Relaxed surfaces of BaCaPb (Pnma)

Miller indices refer to the conventional cell with roughly a = 9.0 Å, b = 5.4 Å, c = 9.8 Å. A slab's termination, or an adsorbate's site, needn't be the most stable one. Unless it was free, the lattice is the bulk crystal's, which may come from another functional.

A (010) slab (8 Ba, 8 Ca and 8 Pb atoms), relaxed in r2SCAN+rVV10:
24
Lattice="8.8939 0 0 0 9.6694 0 0 0 23.7932" pbc="T T F"
Ca 1.035 6.014 7.739
Ca 5.482 8.49 7.739
Ba 0.081 1.815 8.001
Ba 4.528 3.02 8.001
Pb 6.811 5.654 8.084
Pb 2.364 8.851 8.084
Pb 6.392 0.957 10.346
Pb 1.945 3.878 10.346
Ca 3.138 0.738 10.648
Ca 7.585 4.096 10.648
Ba 4.214 6.567 10.574
Ba 8.661 7.937 10.574
Ca 1.309 5.573 13.145
Ca 5.756 8.931 13.145
Ba 0.233 1.733 13.219
Ba 4.68 3.102 13.219
Pb 6.949 5.792 13.448
Pb 2.502 8.713 13.448
Pb 6.53 0.819 15.709
Pb 2.083 4.016 15.709
Ba 4.366 6.65 15.793
Ba 8.813 7.854 15.793
Ca 3.411 1.18 16.055
Ca 7.858 3.655 16.055

A (010) slab (12 Ba, 12 Ca and 12 Pb atoms), relaxed in r2SCAN+rVV10 with the first 12 atoms held:
36
Lattice="8.8939 0 0 0 9.6694 0 0 0 29.122" pbc="T T F"
Ba 0.178 1.762 13.229
Ba 4.625 3.073 13.229
Ca 1.287 5.542 13.229
Pb 6.899 5.867 13.229
Pb 2.452 8.637 13.229
Ca 5.734 8.962 13.229
Ca 3.159 0.707 15.893
Pb 6.442 1.032 15.893
Pb 1.995 3.802 15.893
Ca 7.606 4.128 15.893
Ba 4.269 6.597 15.893
Ba 8.716 7.908 15.893
Ca 1.062 6.061 7.666
Ca 5.509 8.443 7.666
Ba 0.083 1.84 8.012
Ba 4.53 2.995 8.012
Pb 6.848 5.611 7.986
Pb 2.402 8.894 7.986
Pb 6.409 0.963 10.417
Pb 1.962 3.872 10.417
Ca 3.145 0.719 10.601
Ca 7.592 4.116 10.601
Ba 4.234 6.584 10.552
Ba 8.681 7.92 10.552
Ca 1.302 5.554 18.521
Ca 5.749 8.95 18.521
Ba 0.213 1.749 18.57
Ba 4.66 3.086 18.57
Pb 6.931 5.798 18.705
Pb 2.485 8.707 18.705
Pb 6.492 0.776 21.136
Pb 2.045 4.059 21.136
Ba 4.364 6.674 21.11
Ba 8.811 7.83 21.11
Ca 3.385 1.226 21.456
Ca 7.832 3.608 21.456
